Relaxed structures from a DFT study of these cases:
- a 2-atom Ni cluster on α-cristobalite SiO2(101) with 4.9 F per nm²
- a single Ni adatom on α-cristobalite SiO2(101) with 4.9 F per nm²
- a 3-atom Ni cluster on α-cristobalite SiO2(101) with 4.9 F per nm²
- a 4-atom Ni cluster on α-cristobalite SiO2(101) with 4.9 F per nm²
- a 5-atom Ni cluster on α-cristobalite SiO2(101) with 4.9 F per nm²
- a 6-atom Ni cluster on α-cristobalite SiO2(101) with 4.9 F per nm²

They can include metastable forms and reference structures, such as a clean host or a free molecule. Learned potentials proposed many of the starting structures, and made any amorphous part.

A slab (F8H8Ni6O56Si32, net moment 6 μB), relaxed in rev-vdW-DF2 with the first 40 atoms held:
110
Lattice="12.8567 0 0 -2.0524 12.6918 0 0 0 26.7" pbc="T T F"
H 7.08 2.814 2
H 3.353 5.987 2
H -0.375 9.16 2
H 8.755 12.333 2
H 1.73 0.184 2.474
H 10.859 3.357 2.474
H 7.132 6.53 2.474
H 3.405 9.703 2.474
O 5.86 1.102 3.332
O 2.133 4.275 3.332
O 11.262 7.448 3.332
O 7.535 10.621 3.332
Si 6.589 2.542 3.355
Si 2.862 5.715 3.355
Si -0.866 8.888 3.355
Si 8.264 12.061 3.355
Si 2.254 0.294 3.843
O 9.267 0.518 3.774
Si 11.383 3.467 3.843
O 5.539 3.691 3.774
Si 7.656 6.64 3.843
O 1.812 6.864 3.774
Si 3.929 9.813 3.843
O 10.941 10.037 3.774
O 0 2.816 3.898
O 9.129 5.989 3.898
O 5.402 9.162 3.898
O 1.675 12.335 3.898
Si 5.232 0.017 4.345
O 2.383 1.84 4.29
Si 1.505 3.19 4.345
O 11.512 5.013 4.29
Si 10.634 6.363 4.345
O 7.785 8.186 4.29
Si 6.907 9.536 4.345
O 4.058 11.359 4.29
O 7.806 2.578 4.414
O 4.078 5.75 4.414
O 0.351 8.923 4.414
O 9.48 12.096 4.414
Si 9.105 1.712 4.864
O 10.409 2.679 4.893
Si 5.374 4.888 4.867
O 6.688 5.846 4.892
Si 1.65 8.061 4.865
O 2.962 9.022 4.892
Si 10.776 11.233 4.864
O -0.761 12.178 4.887
O 5.272 0.667 5.839
O 1.537 3.842 5.834
O 10.691 7.008 5.839
O 6.96 10.187 5.837
O 10.552 10.599 6.349
O 8.905 1.083 6.355
O 5.145 4.312 6.37
O 1.449 7.484 6.37
Si 10.15 6.78 7.348
O 5.646 8.487 7.337
Si 6.394 9.924 7.328
Si 4.753 0.445 7.356
Si 1.038 3.6 7.367
O 9.358 5.366 7.382
O 1.964 11.689 7.421
O 0.437 2.122 7.499
O -0.022 4.783 7.74
O 9.14 8.004 7.72
O 5.34 11.094 7.726
O 11.136 0.7 7.808
Si 9.648 1.295 7.794
O 3.712 1.611 7.776
Si 5.806 4.483 7.85
Si -1.62 10.877 7.798
O 7.273 3.805 7.857
O 3.549 6.969 7.927
Si 2.076 7.65 7.864
O -0.178 10.106 7.877
O -1.368 12.435 8.093
O 9.654 2.858 8.193
Si 8.771 4.191 8.328
O 5.983 6.045 8.264
Si 5.057 7.367 8.349
O 2.257 9.218 8.276
Si 1.317 10.529 8.342
O 6.029 0.536 8.378
O 2.313 3.789 8.376
O 11.351 6.828 8.434
O 7.597 9.992 8.422
Si 12.54 1.155 8.64
Si 3.53 2.833 8.834
Si -0.203 5.949 8.849
Si 8.925 9.161 8.826
Si 5.237 12.307 8.792
O 8.708 0.446 8.892
O 4.882 3.718 8.939
O 1.097 6.917 8.919
O 10.222 10.173 8.927
F 11.949 2.559 9.534
F 8.775 4.696 9.832
F 5.101 7.946 9.826
F 1.263 11.087 9.84
Ni 1.125 0.01 10.179
F 3.235 2.21 10.265
F -0.426 5.37 10.301
F 8.747 8.527 10.264
F 5.014 11.736 10.255
Ni 7.99 12.483 10.502
Ni 10.066 11.341 10.707
Ni 12.022 0.939 10.932
Ni -1.494 12.386 12.383
Ni 8.993 12.206 12.526
